Relaxed structures: In0.125Ga0.875As/GaAs0.6875Sb0.3125 on GaAs(001)

Each layer is strained to the substrate's lattice, and an alloy is one quasirandom cell.

A superlattice of the two layers (As42Ga44In4Sb6), relaxed in r2SCAN:
96
Lattice="7.9917 0 0 0 7.9917 0 0 0 35.0339" pbc="T T T"
Ga 0.046 4.019 0.708
Ga 3.949 4.029 0.7
In 0.02 7.974 0.664
Ga 3.963 7.96 0.659
As 5.992 4.097 2.052
As 5.893 7.891 2.123
As 2.001 4.003 2.193
As 2.085 7.99 2.227
Ga 2.018 2.005 3.632
In 5.977 2.017 3.59
Ga 2.01 5.99 3.635
Ga 5.974 5.976 3.606
As 7.982 5.996 5.038
As 0.08 1.994 5.11
As 3.916 2.003 5.141
As 3.999 5.982 5.063
Ga 0.011 4.009 6.494
Ga 3.983 4.009 6.5
Ga 0.009 7.977 6.499
Ga 3.983 7.973 6.507
As 2.008 4.007 7.917
As 5.981 3.995 7.899
As 1.995 7.978 7.937
As 5.993 7.991 7.918
Ga 2.012 2.009 9.337
Ga 5.977 2.007 9.334
Ga 2.009 5.981 9.336
Ga 5.976 5.983 9.332
As 7.989 2.075 10.718
As 0.006 5.915 10.7
As 3.996 1.987 10.799
As 3.982 5.998 10.776
Ga 0.009 4.007 12.198
Ga 3.99 4.006 12.202
In 0.023 7.98 12.247
Ga 3.975 7.973 12.237
As 2 3.992 13.643
As 5.996 4.076 13.599
As 5.898 7.897 13.712
As 2.095 0.004 13.8
Ga 2.024 2.053 15.15
Ga 2.016 5.939 15.134
In 5.978 2.023 15.177
Ga 5.976 5.956 15.159
As 3.98 5.936 16.596
As 0.017 5.959 16.559
As 0.111 2.028 16.656
As 3.891 2.045 16.697
Ga 0.1 7.964 17.967
Ga 3.897 7.962 17.971
Ga 0.024 4.019 18.088
Ga 3.978 4.018 18.127
As 6.003 4.005 19.523
As 2 7.961 19.48
Sb 5.993 7.982 19.476
As 1.993 4.023 19.55
Ga 1.995 1.972 20.899
Ga 5.997 2.072 21.003
Ga 5.989 5.919 21.034
Ga 2.005 6.018 20.962
As 0.032 1.99 22.369
As 3.964 1.993 22.368
As 0.026 6.002 22.396
As 3.972 6 22.435
Ga 0.004 0.006 23.825
Ga 0.087 3.99 23.762
Ga 3.9 3.967 23.797
Ga 3.994 0.032 23.857
As 1.979 0.022 25.275
As 6.016 0.039 25.278
As 1.975 3.968 25.268
Sb 6.008 3.98 25.303
Ga 1.992 5.979 26.638
Ga 1.926 2.008 26.738
Ga 5.996 6.113 26.757
Ga 6.101 1.904 26.854
As 0.052 2.001 28.326
Sb 3.976 1.98 28.32
Sb 0.037 6.003 28.324
Sb 3.955 6.006 28.317
Ga 0.116 0.1 29.84
Ga 3.867 0.001 29.942
Ga 7.989 3.912 29.878
Ga 4.007 3.989 29.93
As 2.003 3.967 31.316
As 5.994 3.969 31.345
As 1.965 0.032 31.42
Sb 6.012 0.017 31.373
Ga 1.99 5.955 32.746
Ga 2.014 2.041 32.83
Ga 5.969 2.098 32.903
Ga 5.996 5.886 32.852
As 0.015 2.117 34.237
As 0.037 5.878 34.189
As 3.952 5.969 34.233
As 3.971 2.022 34.324
